Relaxed structures from a DFT study of an adlayer of SiH on Cu(111)

They can include metastable forms and reference structures, such as a clean host or a free molecule. Learned potentials proposed many of the starting structures, and made any amorphous part.

A slab (Cu64H12Si12), relaxed in rev-vdW-DF2 with the first 32 atoms held:
88
Lattice="10.2041 0 0 -5.102 8.837 0 0 0 22.5" pbc="T T F"
Cu 1.276 0.736 6
Cu 3.826 0.736 6
Cu 6.378 0.736 6
Cu 8.929 0.736 6
Cu 0 2.946 6
Cu 2.551 2.946 6
Cu 5.102 2.946 6
Cu 7.653 2.946 6
Cu -1.276 5.155 6
Cu 1.275 5.155 6
Cu 3.826 5.155 6
Cu 6.378 5.155 6
Cu -2.551 7.364 6
Cu 0 7.364 6
Cu 2.551 7.364 6
Cu 5.102 7.364 6
Cu 0 0 8.083
Cu 2.551 0 8.083
Cu 5.102 0 8.083
Cu 7.653 0 8.083
Cu -1.276 2.209 8.083
Cu 1.275 2.209 8.083
Cu 3.826 2.209 8.083
Cu 6.378 2.209 8.083
Cu -2.551 4.418 8.083
Cu 0 4.418 8.083
Cu 2.551 4.418 8.083
Cu 5.102 4.418 8.083
Cu -3.827 6.628 8.083
Cu -1.276 6.628 8.083
Cu 1.276 6.628 8.083
Cu 3.826 6.628 8.083
Cu 5.064 1.495 10.086
Cu 7.661 1.487 10.078
Cu 6.35 3.711 10.148
Cu -1.315 8.11 10.147
Cu 1.267 8.087 10.078
Cu 3.828 8.1 10.142
Cu 0.003 1.486 10.184
Cu 2.515 1.484 10.173
Cu -1.274 3.706 10.16
Cu 3.798 3.707 10.174
Cu -2.571 5.903 10.239
Cu -0.02 5.878 10.159
Cu 2.541 5.882 10.184
Cu 5.081 5.894 10.23
Cu -3.84 8.117 10.23
Cu 1.255 3.694 10.263
Cu 6.358 0.748 12.016
Cu 7.62 2.919 12.123
Cu 0.007 7.407 12.122
Cu 8.865 0.74 12.192
Cu 3.855 0.76 12.203
Cu 5.095 2.909 12.203
Cu 2.517 7.418 12.192
Cu 2.616 2.908 12.294
Cu -1.285 5.16 12.32
Cu 4.985 7.432 12.297
Cu 1.261 0.746 12.381
Cu -0.12 2.883 12.366
Cu 6.356 5.024 12.357
Cu 3.81 5.162 12.381
Cu 1.27 5.291 12.365
Cu -2.447 7.447 12.357
Si 8.466 2.017 14.23
Si 1.304 2.295 14.195
Si 6.43 3.191 14.227
Si 0 4.421 14.182
Si 2.49 4.35 14.195
Si -2.579 5.906 14.166
Si 5.14 5.971 14.178
Si 1.211 7.123 14.23
Si -3.876 8.027 14.178
Si -0.824 8.299 14.227
Si 3.097 8.522 14.248
Si 4.556 1.787 14.264
H 3.772 2.239 15.466
H 3.864 8.078 15.464
H 1.223 1.839 15.622
H -1.156 2.249 15.599
H 6.346 3.827 15.589
H -0.331 4.611 15.631
H 2.847 4.647 15.621
H -2.259 5.721 15.617
H 4.788 5.677 15.605
H 1.303 6.505 15.599
H -1.416 8.054 15.589
H -3.797 8.479 15.606

A slab (Cu64H13Si13), relaxed in rev-vdW-DF2 with the first 32 atoms held:
90
Lattice="10.2041 0 0 -5.102 8.837 0 0 0 22.5" pbc="T T F"
Cu 1.276 0.736 6
Cu 3.826 0.736 6
Cu 6.378 0.736 6
Cu 8.929 0.736 6
Cu 0 2.946 6
Cu 2.551 2.946 6
Cu 5.102 2.946 6
Cu 7.653 2.946 6
Cu -1.276 5.155 6
Cu 1.275 5.155 6
Cu 3.826 5.155 6
Cu 6.378 5.155 6
Cu -2.551 7.364 6
Cu 0 7.364 6
Cu 2.551 7.364 6
Cu 5.102 7.364 6
Cu 0 0 8.083
Cu 2.551 0 8.083
Cu 5.102 0 8.083
Cu 7.653 0 8.083
Cu -1.276 2.209 8.083
Cu 1.275 2.209 8.083
Cu 3.826 2.209 8.083
Cu 6.378 2.209 8.083
Cu -2.551 4.418 8.083
Cu 0 4.418 8.083
Cu 2.551 4.418 8.083
Cu 5.102 4.418 8.083
Cu -3.827 6.628 8.083
Cu -1.276 6.628 8.083
Cu 1.276 6.628 8.083
Cu 3.826 6.628 8.083
Cu -0.027 1.474 10.12
Cu -1.28 3.703 10.122
Cu 1.283 3.672 10.129
Cu 6.372 3.69 10.139
Cu 2.546 5.89 10.135
Cu -3.837 8.101 10.131
Cu 2.569 1.476 10.209
Cu 5.104 1.454 10.191
Cu 7.632 1.458 10.21
Cu 3.793 3.69 10.153
Cu -2.55 5.871 10.159
Cu -0.02 5.913 10.211
Cu 5.092 5.896 10.208
Cu -1.272 8.123 10.193
Cu 1.245 8.103 10.198
Cu 3.833 8.125 10.157
Cu -0.01 2.95 12.099
Cu 5.076 2.98 12.128
Cu -2.587 7.343 12.133
Cu 2.582 7.357 12.132
Cu 1.21 0.762 12.174
Cu 7.686 2.988 12.19
Cu 1.283 5.105 12.192
Cu 3.751 5.101 12.282
Cu 6.442 5.126 12.275
Cu 5.094 7.452 12.281
Cu 6.397 0.689 12.414
Cu 3.852 0.794 12.432
Cu 8.918 0.789 12.359
Cu 2.494 2.921 12.37
Cu -1.239 5.13 12.351
Cu -0.084 7.366 12.428
Si 5.135 4.378 14.104
Si 3.766 6.627 14.081
Si -3.813 6.663 14.113
Si 5.296 1.905 14.177
Si 1.512 7.769 14.151
Si -1.748 8.054 14.19
Si 0.023 0.822 14.338
Si 2.336 1.402 14.261
Si 7.702 1.676 14.264
Si -1.82 3.984 14.344
Si 0.133 5.743 14.262
Si 1.818 4.02 14.357
Si 0.009 2.935 15.392
H 2.776 4.4 15.449
H -2.628 4.636 15.43
H 4.921 8.644 15.428
H 4.885 1.501 15.562
H 5.044 4.431 15.608
H 6.347 6.604 15.619
H 3.764 6.666 15.587
H -1.187 7.927 15.577
H 1.387 8.253 15.568
H 7.817 1.188 15.688
H 2.723 1.798 15.663
H -0.296 5.915 15.7
H -0.005 2.922 16.895

A slab (Cu64H13Si13), relaxed in rev-vdW-DF2 with the first 32 atoms held:
90
Lattice="10.2041 0 0 -5.102 8.837 0 0 0 22.5" pbc="T T F"
Cu 1.276 0.736 6
Cu 3.826 0.736 6
Cu 6.378 0.736 6
Cu 8.929 0.736 6
Cu 0 2.946 6
Cu 2.551 2.946 6
Cu 5.102 2.946 6
Cu 7.653 2.946 6
Cu -1.276 5.155 6
Cu 1.275 5.155 6
Cu 3.826 5.155 6
Cu 6.378 5.155 6
Cu -2.551 7.364 6
Cu 0 7.364 6
Cu 2.551 7.364 6
Cu 5.102 7.364 6
Cu 0 0 8.083
Cu 2.551 0 8.083
Cu 5.102 0 8.083
Cu 7.653 0 8.083
Cu -1.276 2.209 8.083
Cu 1.275 2.209 8.083
Cu 3.826 2.209 8.083
Cu 6.378 2.209 8.083
Cu -2.551 4.418 8.083
Cu 0 4.418 8.083
Cu 2.551 4.418 8.083
Cu 5.102 4.418 8.083
Cu -3.827 6.628 8.083
Cu -1.276 6.628 8.083
Cu 1.276 6.628 8.083
Cu 3.826 6.628 8.083
Cu 7.648 1.445 10.062
Cu -1.269 3.709 10.059
Cu 1.299 3.711 10.102
Cu 6.323 3.708 10.059
Cu 5.061 5.929 10.14
Cu 1.252 8.066 10.136
Cu -0.02 1.408 10.206
Cu 2.528 1.457 10.191
Cu 5.048 1.514 10.194
Cu 3.845 3.733 10.188
Cu -0.003 5.835 10.21
Cu -2.505 5.918 10.216
Cu -3.806 8.103 10.204
Cu -1.299 8.125 10.19
Cu 3.761 8.124 10.2
Cu 2.534 5.903 10.305
Cu 7.596 2.961 11.883
Cu 0.023 2.99 12.033
Cu 6.392 0.744 12.078
Cu 2.545 2.973 12.105
Cu 6.347 5.161 12.084
Cu -0.038 7.315 12.136
Cu 5.063 7.439 12.145
Cu 5.14 2.947 12.385
Cu 1.236 0.741 12.523
Cu 3.795 0.776 12.454
Cu 3.798 5.15 12.495
Cu -2.522 7.345 12.486
Cu 2.587 7.418 12.51
Cu 8.891 0.894 12.582
Cu -1.333 5.047 12.583
Cu 1.235 5.191 12.554
Si 8.313 2.972 13.966
Si 5.358 1.461 14.245
Si 5.344 4.437 14.241
Si 7.365 0.192 14.303
Si 2.498 1.815 14.289
Si 2.498 4.126 14.309
Si -2.865 5.732 14.312
Si 4.182 6.65 14.289
Si 1.062 6.941 14.292
Si -4.021 7.823 14.293
Si -0.928 8.12 14.261
Si 0.084 1.696 14.451
Si 0.086 4.221 14.454
H 7.569 2.925 15.281
H -1.542 8.024 15.623
H 7.942 0.253 15.69
H 2.751 1.3 15.675
H 5.098 1.842 15.677
H 5.069 4.025 15.66
H 2.724 4.649 15.699
H -2.256 5.671 15.686
H 1.296 6.414 15.676
H 3.572 6.729 15.656
H -3.745 8.38 15.655
H -0.2 1.215 15.847
H -0.2 4.707 15.849

A slab (Cu64H13Si13), relaxed in rev-vdW-DF2 with the first 32 atoms held:
90
Lattice="10.2041 0 0 -5.102 8.837 0 0 0 22.5" pbc="T T F"
Cu 1.276 0.736 6
Cu 3.826 0.736 6
Cu 6.378 0.736 6
Cu 8.929 0.736 6
Cu 0 2.946 6
Cu 2.551 2.946 6
Cu 5.102 2.946 6
Cu 7.653 2.946 6
Cu -1.276 5.155 6
Cu 1.275 5.155 6
Cu 3.826 5.155 6
Cu 6.378 5.155 6
Cu -2.551 7.364 6
Cu 0 7.364 6
Cu 2.551 7.364 6
Cu 5.102 7.364 6
Cu 0 0 8.083
Cu 2.551 0 8.083
Cu 5.102 0 8.083
Cu 7.653 0 8.083
Cu -1.276 2.209 8.083
Cu 1.275 2.209 8.083
Cu 3.826 2.209 8.083
Cu 6.378 2.209 8.083
Cu -2.551 4.418 8.083
Cu 0 4.418 8.083
Cu 2.551 4.418 8.083
Cu 5.102 4.418 8.083
Cu -3.827 6.628 8.083
Cu -1.276 6.628 8.083
Cu 1.276 6.628 8.083
Cu 3.826 6.628 8.083
Cu -0.008 1.435 10.061
Cu -1.319 3.696 10.062
Cu 1.286 3.712 10.058
Cu 3.853 3.701 10.133
Cu -2.6 5.92 10.099
Cu 3.8 8.066 10.141
Cu 2.53 1.431 10.198
Cu 5.077 1.467 10.196
Cu 7.593 1.529 10.208
Cu 6.412 3.733 10.221
Cu 2.547 5.84 10.197
Cu 0.049 5.934 10.208
Cu -3.891 8.111 10.182
Cu -1.262 8.114 10.194
Cu 1.249 8.142 10.195
Cu 5.083 5.89 10.307
Cu -0.002 2.919 11.885
Cu -1.348 5.179 12.031
Cu 8.918 0.74 12.083
Cu 2.523 2.991 12.078
Cu 5.136 2.973 12.147
Cu 2.482 7.31 12.134
Cu -2.587 7.375 12.106
Cu 1.233 0.796 12.38
Cu 3.79 0.725 12.461
Cu 6.362 0.802 12.485
Cu 3.747 5.192 12.514
Cu -0.006 7.356 12.522
Cu 5.108 7.375 12.492
Cu 7.761 2.975 12.583
Cu 1.132 5.08 12.587
Cu 6.347 5.133 12.557
Si -0.367 3.536 13.97
Si 10.047 0.237 14.241
Si 2.41 1.724 14.241
Si 7.927 1.304 14.304
Si 4.896 1.802 14.268
Si 2.505 4.102 14.308
Si 4.895 4.122 14.314
Si -3.538 6.761 14.312
Si 3.619 6.962 14.282
Si -1.549 7.933 14.289
Si 1.592 8.075 14.27
Si -2.466 4.588 14.452
Si -0.296 5.878 14.459
H -0.023 2.877 15.286
H 5.292 1.31 15.627
H 1.01 8.011 15.648
H 0.307 0.195 15.671
H 2.202 1.282 15.663
H 7.691 1.822 15.697
H 2.142 4.601 15.679
H 5.238 4.634 15.679
H 3.851 6.407 15.654
H 6.103 6.727 15.702
H -1.199 8.4 15.671
H 7.457 4.093 15.844
H 0.266 5.871 15.855

A slab (Cu64H13Si13), relaxed in rev-vdW-DF2 with the first 32 atoms held:
90
Lattice="10.2041 0 0 -5.102 8.837 0 0 0 22.5" pbc="T T F"
Cu 1.276 0.736 6
Cu 3.826 0.736 6
Cu 6.378 0.736 6
Cu 8.929 0.736 6
Cu 0 2.946 6
Cu 2.551 2.946 6
Cu 5.102 2.946 6
Cu 7.653 2.946 6
Cu -1.276 5.155 6
Cu 1.275 5.155 6
Cu 3.826 5.155 6
Cu 6.378 5.155 6
Cu -2.551 7.364 6
Cu 0 7.364 6
Cu 2.551 7.364 6
Cu 5.102 7.364 6
Cu 0 0 8.083
Cu 2.551 0 8.083
Cu 5.102 0 8.083
Cu 7.653 0 8.083
Cu -1.276 2.209 8.083
Cu 1.275 2.209 8.083
Cu 3.826 2.209 8.083
Cu 6.378 2.209 8.083
Cu -2.551 4.418 8.083
Cu 0 4.418 8.083
Cu 2.551 4.418 8.083
Cu 5.102 4.418 8.083
Cu -3.827 6.628 8.083
Cu -1.276 6.628 8.083
Cu 1.276 6.628 8.083
Cu 3.826 6.628 8.083
Cu -1.296 3.72 10.144
Cu 1.255 3.673 10.078
Cu 6.361 3.678 10.105
Cu 5.079 5.896 10.112
Cu 3.791 8.13 10.133
Cu -0.011 1.442 10.176
Cu 2.534 1.463 10.185
Cu 5.076 1.478 10.211
Cu 7.638 1.462 10.153
Cu 3.825 3.719 10.167
Cu -2.516 5.935 10.203
Cu -0.025 5.899 10.155
Cu 2.569 5.907 10.167
Cu -3.791 8.112 10.173
Cu -1.284 8.131 10.239
Cu 1.257 8.094 10.185
Cu -0.036 2.958 12.124
Cu 2.502 2.992 12.12
Cu 7.631 2.962 12.126
Cu 1.273 5.115 12.093
Cu 6.356 5.159 12.074
Cu 5.077 7.383 12.064
Cu 5.095 2.985 12.236
Cu 6.37 0.692 12.295
Cu 8.882 0.766 12.328
Cu -0.007 7.267 12.263
Cu 2.577 7.364 12.271
Cu 1.218 0.69 12.434
Cu 3.738 0.89 12.423
Cu 3.802 5.141 12.509
Cu -2.512 7.367 12.509
Cu -1.292 5.113 12.57
Si 5.288 4.39 14.245
Si 3.983 6.776 14.181
Si -4.099 7.796 14.234
Si -0.949 8.341 14.2
Si -0.085 1.552 14.279
Si 7.471 1.608 14.256
Si 5.128 1.832 14.335
Si 2.228 1.925 14.259
Si -1.351 3.541 14.33
Si 2.273 4.268 14.258
Si -2.93 5.681 14.28
Si 0.361 5.663 14.253
Si 1.442 7.841 14.262
H -0.294 0.874 15.605
H 2.647 1.393 15.597
H 2.793 4.543 15.646
H 3.568 6.628 15.618
H -1.425 8.043 15.59
H -3.71 8.303 15.588
H 7.743 1.126 15.658
H 4.925 4.359 15.708
H -2.411 5.841 15.684
H -0.185 5.774 15.653
H 1.65 8.048 15.737
H 4.827 1.823 15.814
H -1.316 3.835 15.813

A slab (Cu64H14Si14), relaxed in rev-vdW-DF2 with the first 32 atoms held:
92
Lattice="10.2041 0 0 -5.102 8.837 0 0 0 22.5" pbc="T T F"
Cu 1.276 0.736 6
Cu 3.826 0.736 6
Cu 6.378 0.736 6
Cu 8.929 0.736 6
Cu 0 2.946 6
Cu 2.551 2.946 6
Cu 5.102 2.946 6
Cu 7.653 2.946 6
Cu -1.276 5.155 6
Cu 1.275 5.155 6
Cu 3.826 5.155 6
Cu 6.378 5.155 6
Cu -2.551 7.364 6
Cu 0 7.364 6
Cu 2.551 7.364 6
Cu 5.102 7.364 6
Cu 0 0 8.083
Cu 2.551 0 8.083
Cu 5.102 0 8.083
Cu 7.653 0 8.083
Cu -1.276 2.209 8.083
Cu 1.275 2.209 8.083
Cu 3.826 2.209 8.083
Cu 6.378 2.209 8.083
Cu -2.551 4.418 8.083
Cu 0 4.418 8.083
Cu 2.551 4.418 8.083
Cu 5.102 4.418 8.083
Cu -3.827 6.628 8.083
Cu -1.276 6.628 8.083
Cu 1.276 6.628 8.083
Cu 3.826 6.628 8.083
Cu -0.015 1.478 10.124
Cu 5.087 1.482 10.143
Cu -2.565 5.896 10.124
Cu 2.536 5.9 10.143
Cu 2.549 1.504 10.162
Cu 7.646 1.488 10.208
Cu -1.295 3.668 10.15
Cu 1.259 3.695 10.159
Cu 3.805 3.694 10.157
Cu 6.398 3.684 10.168
Cu -0.001 5.923 10.161
Cu 5.095 5.907 10.207
Cu -3.846 8.087 10.15
Cu -1.291 8.114 10.159
Cu 1.254 8.113 10.157
Cu 3.847 8.102 10.168
Cu 1.27 0.707 12.13
Cu -1.28 5.126 12.128
Cu 6.302 0.749 12.216
Cu 8.951 0.732 12.25
Cu -0.024 2.941 12.241
Cu 5.097 2.961 12.177
Cu 3.752 5.167 12.217
Cu 6.402 5.15 12.248
Cu -2.576 7.36 12.24
Cu 2.545 7.379 12.177
Cu 3.806 0.768 12.263
Cu 2.553 2.992 12.341
Cu 1.254 5.187 12.262
Cu 0.002 7.411 12.343
Cu 7.661 2.89 12.515
Cu 5.109 7.308 12.514
Si 1.307 2.036 14.057
Si -1.249 6.455 14.056
Si 7.635 1.203 14.238
Si 5.086 5.621 14.236
Si 6.338 3.65 14.292
Si -1.292 4.08 14.254
Si 3.072 4.283 14.348
Si 3.781 8.066 14.288
Si -3.852 8.498 14.257
Si 0.514 8.711 14.349
H 3.737 3.166 15.111
H 1.175 7.593 15.114
H 7.534 4.313 15.239
H 4.975 8.729 15.238
H 5.877 2.75 15.409
H 3.316 7.162 15.4
H 7.945 1.776 15.6
H 5.39 6.205 15.594
Si 0.206 3.138 15.808
Si -2.351 7.557 15.806
Si 4.301 0.406 16.244
Si 1.757 4.824 16.241
H 3.662 1.742 16.429
H 1.12 6.162 16.419
H -0.341 2.3 16.926
H -2.903 6.722 16.923
H 5.15 0.104 17.444
H 2.604 4.526 17.442

A slab (Cu64H14Si14), relaxed in rev-vdW-DF2 with the first 32 atoms held:
92
Lattice="10.2041 0 0 -5.102 8.837 0 0 0 22.5" pbc="T T F"
Cu 1.276 0.736 6
Cu 3.826 0.736 6
Cu 6.378 0.736 6
Cu 8.929 0.736 6
Cu 0 2.946 6
Cu 2.551 2.946 6
Cu 5.102 2.946 6
Cu 7.653 2.946 6
Cu -1.276 5.155 6
Cu 1.275 5.155 6
Cu 3.826 5.155 6
Cu 6.378 5.155 6
Cu -2.551 7.364 6
Cu 0 7.364 6
Cu 2.551 7.364 6
Cu 5.102 7.364 6
Cu 0 0 8.083
Cu 2.551 0 8.083
Cu 5.102 0 8.083
Cu 7.653 0 8.083
Cu -1.276 2.209 8.083
Cu 1.275 2.209 8.083
Cu 3.826 2.209 8.083
Cu 6.378 2.209 8.083
Cu -2.551 4.418 8.083
Cu 0 4.418 8.083
Cu 2.551 4.418 8.083
Cu 5.102 4.418 8.083
Cu -3.827 6.628 8.083
Cu -1.276 6.628 8.083
Cu 1.276 6.628 8.083
Cu 3.826 6.628 8.083
Cu -0.033 1.496 10.125
Cu 7.632 1.495 10.14
Cu 2.503 5.911 10.116
Cu 5.096 5.888 10.123
Cu 1.23 8.103 10.139
Cu 3.817 8.104 10.11
Cu 2.55 1.497 10.175
Cu 5.104 1.496 10.195
Cu -1.27 3.707 10.156
Cu 1.236 3.685 10.215
Cu 3.815 3.661 10.167
Cu 6.35 3.702 10.187
Cu -0.022 5.885 10.166
Cu -3.816 8.116 10.15
Cu -1.313 8.115 10.204
Cu -2.554 5.909 10.256
Cu 3.767 5.213 12.101
Cu 5.086 7.385 12.139
Cu 6.392 0.717 12.239
Cu 8.905 0.72 12.17
Cu 1.216 0.784 12.157
Cu 7.662 2.957 12.167
Cu -0.037 7.349 12.22
Cu 2.52 7.37 12.184
Cu 3.848 0.783 12.275
Cu 2.464 2.955 12.291
Cu 1.239 5.19 12.332
Cu 6.362 5.167 12.321
Cu -0.064 2.903 12.404
Cu 5.116 2.96 12.392
Cu -1.269 5.103 12.359
Cu -2.601 7.399 12.481
H 2.594 3.019 14.065
Si 2.795 4.57 14.139
Si 2.871 8.483 14.184
Si 5.102 4.493 14.297
Si -0.259 6.203 14.289
Si 6.165 6.615 14.295
Si 0.775 1.321 14.383
Si 4.875 1.623 14.371
Si -1.864 3.411 14.361
Si -1.897 8.632 14.355
H 2.249 1.115 14.973
H 7.617 4.46 15.148
H -1.494 6.089 15.135
H 2.069 7.404 15.115
Si 7.094 1.572 15.201
Si 0.53 8.172 15.341
Si 4.873 8.254 15.326
H -3.108 6.309 15.449
H 4.089 2.158 15.55
H 5.547 3.955 15.633
Si 1.182 5.007 15.719
Si -0.018 3.009 15.769
H -1.945 8.206 15.815
H 7.104 1.512 16.714
H 0.519 8.103 16.846
H 4.783 8.184 16.829
H 1.57 5.573 17.053
H -0.376 2.534 17.151

A slab (Cu64H14Si14), relaxed in rev-vdW-DF2 with the first 32 atoms held:
92
Lattice="10.2041 0 0 -5.102 8.837 0 0 0 22.5" pbc="T T F"
Cu 1.276 0.736 6
Cu 3.826 0.736 6
Cu 6.378 0.736 6
Cu 8.929 0.736 6
Cu 0 2.946 6
Cu 2.551 2.946 6
Cu 5.102 2.946 6
Cu 7.653 2.946 6
Cu -1.276 5.155 6
Cu 1.275 5.155 6
Cu 3.826 5.155 6
Cu 6.378 5.155 6
Cu -2.551 7.364 6
Cu 0 7.364 6
Cu 2.551 7.364 6
Cu 5.102 7.364 6
Cu 0 0 8.083
Cu 2.551 0 8.083
Cu 5.102 0 8.083
Cu 7.653 0 8.083
Cu -1.276 2.209 8.083
Cu 1.275 2.209 8.083
Cu 3.826 2.209 8.083
Cu 6.378 2.209 8.083
Cu -2.551 4.418 8.083
Cu 0 4.418 8.083
Cu 2.551 4.418 8.083
Cu 5.102 4.418 8.083
Cu -3.827 6.628 8.083
Cu -1.276 6.628 8.083
Cu 1.276 6.628 8.083
Cu 3.826 6.628 8.083
Cu -0.039 1.462 10.115
Cu 2.543 1.468 10.133
Cu -1.317 3.685 10.116
Cu 1.263 3.698 10.114
Cu -2.591 5.881 10.116
Cu -0.008 5.887 10.134
Cu -3.868 8.104 10.116
Cu -1.287 8.115 10.115
Cu 5.099 1.457 10.186
Cu 7.67 1.488 10.226
Cu 3.843 3.667 10.177
Cu 2.548 5.876 10.185
Cu 5.119 5.906 10.225
Cu 1.291 8.085 10.179
Cu 6.368 3.691 10.261
Cu 3.817 8.109 10.26
Cu 1.198 0.729 12.123
Cu -0.054 2.931 12.073
Cu -1.354 5.148 12.123
Cu -2.604 7.349 12.074
Cu 6.392 0.698 12.222
Cu 2.453 2.945 12.17
Cu 3.84 5.115 12.219
Cu -0.097 7.362 12.175
Cu 3.734 0.7 12.319
Cu 5.115 2.871 12.346
Cu 1.181 5.12 12.318
Cu 2.564 7.29 12.344
Cu 7.664 2.919 12.398
Cu 5.112 7.337 12.398
Cu 8.903 0.691 12.592
Cu 6.351 5.107 12.593
Si 3.294 2.075 14.195
Si 1.058 3.426 14.161
Si 0.749 6.488 14.203
Si -1.497 7.842 14.165
Si 5.872 1.69 14.311
Si -1.026 2.336 14.292
Si 4.489 4.059 14.325
Si 3.325 6.11 14.308
Si -3.582 6.754 14.292
Si 1.937 8.477 14.324
Si -2.399 4.367 14.357
Si -4.952 8.786 14.357
H 4.678 1.225 15.179
H 2.122 5.65 15.171
Si 1.555 1.39 15.446
H 6.616 2.318 15.441
Si -0.998 5.811 15.448
H 4.054 6.738 15.448
H 1.246 4.175 15.457
H -1.324 8.601 15.456
H 7.045 4.065 15.617
H 4.493 8.484 15.618
H 8.815 1.999 15.72
H 5.141 4.228 15.668
H 6.258 6.415 15.719
H 2.589 8.652 15.666
H 1.419 1.62 16.924
H -1.133 6.036 16.927

A slab (Cu64H16Si16), relaxed in rev-vdW-DF2 with the first 32 atoms held:
96
Lattice="10.2041 0 0 -5.102 8.837 0 0 0 22.5" pbc="T T F"
Cu 1.276 0.736 6
Cu 3.826 0.736 6
Cu 6.378 0.736 6
Cu 8.929 0.736 6
Cu 0 2.946 6
Cu 2.551 2.946 6
Cu 5.102 2.946 6
Cu 7.653 2.946 6
Cu -1.276 5.155 6
Cu 1.275 5.155 6
Cu 3.826 5.155 6
Cu 6.378 5.155 6
Cu -2.551 7.364 6
Cu 0 7.364 6
Cu 2.551 7.364 6
Cu 5.102 7.364 6
Cu 0 0 8.083
Cu 2.551 0 8.083
Cu 5.102 0 8.083
Cu 7.653 0 8.083
Cu -1.276 2.209 8.083
Cu 1.275 2.209 8.083
Cu 3.826 2.209 8.083
Cu 6.378 2.209 8.083
Cu -2.551 4.418 8.083
Cu 0 4.418 8.083
Cu 2.551 4.418 8.083
Cu 5.102 4.418 8.083
Cu -3.827 6.628 8.083
Cu -1.276 6.628 8.083
Cu 1.276 6.628 8.083
Cu 3.826 6.628 8.083
Cu 5.076 1.488 10.124
Cu -1.303 3.665 10.126
Cu -2.576 5.912 10.136
Cu -0.029 5.875 10.114
Cu -1.313 8.107 10.143
Cu -0.016 1.453 10.197
Cu 2.509 1.506 10.171
Cu 7.648 1.467 10.158
Cu 1.242 3.709 10.178
Cu 3.802 3.689 10.158
Cu 6.356 3.698 10.154
Cu 2.524 5.919 10.178
Cu 5.062 5.914 10.198
Cu -3.855 8.127 10.218
Cu 1.264 8.121 10.151
Cu 3.803 8.108 10.162
Cu -0.023 7.369 12.119
Cu 3.807 0.756 12.164
Cu 6.318 0.762 12.215
Cu -0.039 2.909 12.244
Cu 7.601 2.913 12.218
Cu 2.498 3.015 12.246
Cu 5.06 2.972 12.23
Cu -1.304 5.135 12.151
Cu 6.315 5.182 12.225
Cu 8.907 0.734 12.321
Cu 1.234 5.238 12.301
Cu 3.769 5.184 12.294
Cu -2.616 7.36 12.286
Cu 2.53 7.413 12.297
Cu 5.029 7.39 12.299
Cu 1.264 0.749 12.432
Si -1.318 3.749 14.085
Si 5.727 1.933 14.245
Si -2.22 5.999 14.159
Si 2.953 4.165 14.313
Si 0.557 6.56 14.253
Si -2.462 8.657 14.256
Si 1.602 2.149 14.365
Si 3.555 8.482 14.421
H -0.989 8.694 14.634
H 2.955 1.484 14.886
H -0.038 3.83 14.872
H 5.152 5.762 14.921
H -0.934 6.571 15.022
Si 1.235 8.624 15.005
H 4.499 1.921 15.106
H 4.161 3.841 15.136
H -3.015 5.811 15.414
Si 7.342 2.923 15.61
Si 4.75 6.953 15.737
Si 1.61 5.271 15.898
Si 8.702 1.187 16.298
Si -3.573 8.209 16.309
Si 0.765 1.576 16.501
H 0.99 8.651 16.504
H 6.885 3.884 16.671
H 0.618 4.494 16.714
Si 3.262 6.118 17.333
H -2.621 7.649 17.328
H 8.245 0.427 17.509
H 1.33 2.398 17.622
H 3.83 4.918 18.036
H 2.809 7.102 18.362

A slab (Cu64H16Si16), relaxed in rev-vdW-DF2 with the first 32 atoms held:
96
Lattice="10.2041 0 0 -5.102 8.837 0 0 0 22.5" pbc="T T F"
Cu 1.276 0.736 6
Cu 3.826 0.736 6
Cu 6.378 0.736 6
Cu 8.929 0.736 6
Cu 0 2.946 6
Cu 2.551 2.946 6
Cu 5.102 2.946 6
Cu 7.653 2.946 6
Cu -1.276 5.155 6
Cu 1.275 5.155 6
Cu 3.826 5.155 6
Cu 6.378 5.155 6
Cu -2.551 7.364 6
Cu 0 7.364 6
Cu 2.551 7.364 6
Cu 5.102 7.364 6
Cu 0 0 8.083
Cu 2.551 0 8.083
Cu 5.102 0 8.083
Cu 7.653 0 8.083
Cu -1.276 2.209 8.083
Cu 1.275 2.209 8.083
Cu 3.826 2.209 8.083
Cu 6.378 2.209 8.083
Cu -2.551 4.418 8.083
Cu 0 4.418 8.083
Cu 2.551 4.418 8.083
Cu 5.102 4.418 8.083
Cu -3.827 6.628 8.083
Cu -1.276 6.628 8.083
Cu 1.276 6.628 8.083
Cu 3.826 6.628 8.083
Cu -0.034 1.472 10.148
Cu 5.068 1.472 10.148
Cu -1.31 3.677 10.146
Cu 3.792 3.677 10.147
Cu -0.034 5.89 10.148
Cu 5.068 5.889 10.148
Cu -1.31 8.095 10.145
Cu 3.792 8.095 10.145
Cu 2.535 1.498 10.165
Cu 7.636 1.498 10.165
Cu 1.263 3.7 10.181
Cu 6.365 3.7 10.18
Cu -2.567 5.917 10.164
Cu 2.535 5.917 10.165
Cu -3.839 8.119 10.179
Cu 1.263 8.119 10.181
Cu 3.782 0.723 12.221
Cu 8.884 0.722 12.22
Cu 1.239 0.768 12.234
Cu 6.341 0.769 12.235
Cu -0.043 2.95 12.219
Cu 5.06 2.95 12.219
Cu -1.319 5.141 12.223
Cu 3.783 5.141 12.225
Cu 1.239 5.187 12.232
Cu 6.342 5.186 12.231
Cu -0.043 7.369 12.219
Cu 5.06 7.369 12.216
Cu 2.51 2.957 12.358
Cu 7.611 2.957 12.356
Cu -2.593 7.375 12.354
Cu 2.509 7.376 12.356
Si 1.183 1.947 14.265
Si 6.284 1.945 14.268
Si -1.296 3.969 14.265
Si 3.802 3.966 14.268
Si 1.184 6.361 14.266
Si 6.284 6.361 14.262
Si -1.298 8.389 14.262
Si 3.801 8.391 14.263
Si 4.061 1.78 15.263
Si 9.165 1.783 15.259
Si 0.922 4.136 15.261
Si 6.022 4.135 15.259
Si -1.041 6.204 15.258
Si 4.063 6.202 15.255
Si -4.184 8.552 15.253
Si 0.921 8.552 15.257
H 2.396 1.84 15.37
H 7.499 1.844 15.37
H 2.589 4.073 15.37
H 7.688 4.075 15.36
H -2.706 6.261 15.366
H 2.399 6.262 15.366
H -2.519 8.49 15.356
H 2.587 8.492 15.364
H -0.904 1.771 16.768
H 4.197 1.767 16.772
H 0.785 4.149 16.769
H 5.889 4.146 16.768
H -0.907 6.194 16.767
H 4.198 6.193 16.764
H -4.317 8.561 16.763
H 0.786 8.56 16.766
